Relaxed structures: Cr on AlGaAs2(110)

The contact is strained to fit the semiconductor's face, in one or more orientations, and the learned potential PET-MAD chose the terminations. DFT then relaxed each cell, with the semiconductor's middle held.

A periodic cell with two interfaces (Al14As26Cr56Ga12), relaxed in r2SCAN:
108
Lattice="4.0147 5.6667 0 -4.0147 5.6667 0 -2.0267 1.4228 40.3276" pbc="T T T"
Al -2.007 2.833 0
Al 2.007 2.833 0
As 0 4.245 0
As 0 9.911 0
Ga -4.015 5.667 2.007
Ga 0 5.667 2.007
As -2.007 7.089 2.007
As 2.007 7.089 2.007
Al -2.007 2.833 4.015
As 0 4.245 4.015
Al -2.007 8.5 4.015
As 0 9.911 4.015
Ga -4.015 5.667 6.022
Ga 0 5.667 6.022
As -2.007 7.089 6.022
As 2.007 7.089 6.022
Al -2.01 2.836 8.024
As -0.003 4.245 8.031
Al -2.01 8.503 8.024
As -0.003 9.911 8.031
Ga -4.02 5.677 10.03
Ga -0.005 5.677 10.03
As -2.013 7.1 10.033
As 2.002 7.1 10.033
Al -2.016 2.583 12.191
As -0.009 4.447 12.206
Al -2.016 8.25 12.191
As -0.009 10.114 12.206
Cr -0.011 2.848 14.14
Cr -2.018 4.38 14.075
Cr 1.996 4.38 14.075
Cr -0.011 8.515 14.141
Cr -4.026 5.781 14.202
Cr -0.012 5.781 14.202
Cr -2.019 7.129 14.346
Cr 1.996 7.129 14.346
Cr -2.019 2.913 16.137
Cr -0.012 4.324 16.126
Cr -2.019 8.58 16.137
Cr -0.011 9.991 16.126
Cr -2.019 5.715 16.151
Cr 1.995 5.715 16.151
Cr -4.027 7.172 16.215
Cr -0.012 7.172 16.215
Cr -0.012 2.907 18.155
Cr -2.019 4.322 18.164
Cr -4.027 5.739 18.154
Cr -0.012 5.739 18.154
Cr -2.019 7.152 18.191
Cr 1.995 7.152 18.191
Cr -0.012 8.574 18.155
Cr -2.019 9.989 18.164
Cr -2.019 2.913 20.159
Cr -0.012 4.328 20.179
Cr -2.019 5.737 20.157
Cr 1.995 5.737 20.157
Cr -4.027 7.157 20.182
Cr -0.012 7.157 20.182
Cr -2.019 8.579 20.159
Cr -0.012 9.995 20.179
Cr -0.012 2.905 22.149
Cr -0.012 8.571 22.149
Cr -2.02 4.329 22.186
Cr -4.027 5.742 22.174
Cr -0.012 5.742 22.174
Cr -2.02 7.157 22.183
Cr 1.995 7.157 22.183
Cr -2.02 9.996 22.186
Cr -2.02 2.928 24.123
Cr -2.02 8.595 24.123
Cr -0.012 4.334 24.205
Cr -2.019 5.744 24.216
Cr 1.995 5.743 24.216
Cr -4.027 7.135 24.188
Cr -0.012 7.135 24.188
Cr -0.012 10 24.205
Cr -0.013 2.887 25.992
Cr -0.013 8.553 25.992
Cr -2.019 7.206 26.138
Cr 1.995 7.206 26.138
Cr -2.02 4.273 26.199
Cr -2.02 9.94 26.199
Cr -4.027 5.805 26.263
Cr -0.012 5.805 26.263
Al -0.013 4.005 28.146
As -2.019 5.869 28.132
As 1.995 5.869 28.132
Al -0.013 9.672 28.146
Ga -2.022 7.1 30.305
Ga 1.993 7.1 30.305
As -4.029 8.522 30.301
As -0.015 8.522 30.301
Al -0.017 4.259 32.306
As -2.024 5.666 32.3
Al -0.017 9.926 32.306
As -2.024 11.333 32.3
Ga -2.027 7.09 34.306
Ga 1.988 7.09 34.306
As -4.034 8.512 34.306
As -0.019 8.512 34.306
Al -0.019 4.256 36.313
As -2.027 5.667 36.313
Al -0.019 9.923 36.313
As -2.027 11.334 36.313
Ga -2.027 7.09 38.32
Ga 1.988 7.09 38.32
As -4.034 8.512 38.32
As -0.019 8.512 38.32

A periodic cell with two interfaces (Al21As47Cr84Ga24), relaxed in r2SCAN:
176
Lattice="4.0147 5.6667 0 -8.0294 5.6667 0 -0.1586 -3.7735 44.5063" pbc="T T T"
Al -2.007 2.833 0
Al 2.007 2.833 0
As -4.015 4.245 0
As 0 4.245 0
Al -2.007 8.5 0
As -4.015 9.911 0
Ga 0 0 2.007
As -2.007 1.422 2.007
Ga -4.015 5.667 2.007
Ga 0 5.667 2.007
As -6.022 7.089 2.007
As -2.007 7.089 2.007
Al -2.007 2.833 4.015
Al 2.007 2.833 4.015
As -4.015 4.245 4.015
As 0 4.245 4.015
Al -2.007 8.5 4.015
As -4.015 9.911 4.015
Ga 0 0 6.022
As -2.007 1.422 6.022
Ga -4.015 5.667 6.022
Ga 0 5.667 6.022
As -6.022 7.089 6.022
As -2.007 7.089 6.022
Al -2.033 2.823 8.033
As -0.017 4.213 8
As -4.013 4.278 8.047
Al -1.998 8.518 8.025
As -4.006 9.903 8.008
Al 2.012 2.82 8.061
Ga 0.022 0.018 9.971
As -2.032 1.309 9.965
Ga -0.085 5.645 9.967
Ga -3.973 5.712 10.054
As -6.017 7.106 10.119
As -2.006 7.144 10.058
As -3.865 4.148 11.941
As -0.171 4.24 11.946
Al -2.003 2.596 12.008
Al 1.946 3.014 12.046
Al -1.959 8.628 12.026
As -4.002 9.953 11.961
Ga -0.094 -0.55 14.249
As -2.024 1.264 14.208
Ga -0.608 5.144 14.224
Ga -3.252 4.525 14.287
As -5.391 6.168 14.379
As -1.851 8.268 14.447
As 1.692 3.279 14.506
Cr -2.551 2.427 16.25
Cr 0.822 5.747 16.186
Cr -0.554 1.011 16.267
Cr 0.117 3.334 16.317
Cr -4.594 3.769 16.271
Cr -1.878 4.726 16.321
Cr -6.619 5.223 16.285
Cr -3.9 6.171 16.317
Cr -1.154 7.025 16.311
Cr -3.276 8.492 16.324
Cr 2.144 1.866 16.368
Cr 2.851 4.202 16.394
Cr -1.891 0.501 18.247
Cr 0.123 -0.924 18.301
Cr 0.785 1.428 18.291
Cr -3.894 1.896 18.261
Cr -1.229 2.85 18.277
Cr -5.908 3.311 18.256
Cr 1.439 3.803 18.273
Cr -3.227 4.27 18.286
Cr -0.538 5.194 18.297
Cr -5.227 5.665 18.284
Cr -2.551 6.623 18.283
Cr -4.569 8.024 18.328
Cr -0.553 0.957 20.286
Cr 2.123 1.902 20.273
Cr -2.555 2.373 20.278
Cr 0.118 3.315 20.285
Cr -4.56 3.787 20.278
Cr 2.794 4.272 20.286
Cr -1.884 4.736 20.274
Cr -6.565 5.203 20.279
Cr 0.79 5.682 20.273
Cr -3.889 6.147 20.296
Cr -1.219 7.098 20.274
Cr -3.225 8.511 20.285
Cr 0.119 -0.935 22.284
Cr -1.891 0.486 22.285
Cr 0.789 1.427 22.285
Cr -3.897 1.899 22.279
Cr -1.22 2.848 22.279
Cr -5.899 3.321 22.289
Cr 1.46 3.785 22.282
Cr -3.227 4.258 22.288
Cr -0.548 5.208 22.281
Cr -5.237 5.682 22.283
Cr -2.556 6.621 22.284
Cr -4.563 8.044 22.29
Cr -0.545 0.955 24.274
Cr 2.133 1.898 24.3
Cr -2.551 2.373 24.282
Cr 0.125 3.311 24.29
Cr -4.571 3.794 24.285
Cr 2.795 4.265 24.282
Cr -1.895 4.732 24.287
Cr -6.575 5.209 24.31
Cr 0.788 5.675 24.28
Cr -3.898 6.153 24.28
Cr -1.219 7.1 24.291
Cr -3.228 8.517 24.287
Cr 0.144 -0.93 26.272
Cr -1.9 0.473 26.273
Cr 0.777 1.443 26.334
Cr -3.884 1.909 26.265
Cr -1.226 2.836 26.261
Cr 1.459 3.777 26.286
Cr -3.217 4.267 26.256
Cr -0.529 5.18 26.296
Cr -5.24 5.681 26.302
Cr -2.553 6.639 26.253
Cr -4.577 8.038 26.272
Cr -5.904 3.336 26.351
Cr -1.133 -1.391 28.174
Cr -0.617 0.908 28.177
Cr -5.173 1.376 28.186
Cr -2.585 2.377 28.212
Cr -1.878 4.708 28.206
Cr -3.868 6.174 28.16
Cr -3.235 -0.017 28.285
Cr -7.244 2.87 28.315
Cr -4.56 3.801 28.329
Cr 2.118 1.922 28.357
Cr 0.054 3.325 28.391
Cr -6.575 5.257 28.374
As -2.391 6.256 30.042
As 1.707 3.914 30.137
Ga 0.505 1.381 30.313
Ga -3.823 1.77 30.284
As -1.627 3.302 30.267
As -6.061 3.715 30.292
Ga -4.988 6.3 30.328
Al -2.072 4.881 32.282
Al -2.148 -0.857 32.439
As -0.093 0.47 32.508
As -4.063 0.635 32.478
Al -6.256 4.574 32.632
As -4.287 5.948 32.655
As 1.852 3.343 34.431
As -2.113 3.422 34.376
Ga -0.166 1.944 34.476
Ga -4.089 1.963 34.516
Ga -4.252 7.508 34.533
As -6.226 3.17 34.573
Al -2.155 -0.932 36.47
As -4.146 0.491 36.479
As -0.155 0.495 36.465
Al -6.208 4.709 36.482
Al -2.143 4.736 36.453
As -4.193 6.097 36.514
Ga -4.173 1.893 38.484
Ga -0.159 1.893 38.484
As -6.181 3.315 38.484
As -2.166 3.315 38.484
As 1.849 3.315 38.484
Ga -4.173 7.56 38.484
Al -2.166 -0.94 40.492
As -4.173 0.471 40.492
As -0.159 0.471 40.492
Al -6.181 4.727 40.492
Al -2.166 4.727 40.492
As -4.173 6.138 40.492
Ga -4.173 1.893 42.499
Ga -0.159 1.893 42.499
As -6.181 3.315 42.499
As -2.166 3.315 42.499
As 1.849 3.315 42.499
Ga -4.173 7.56 42.499
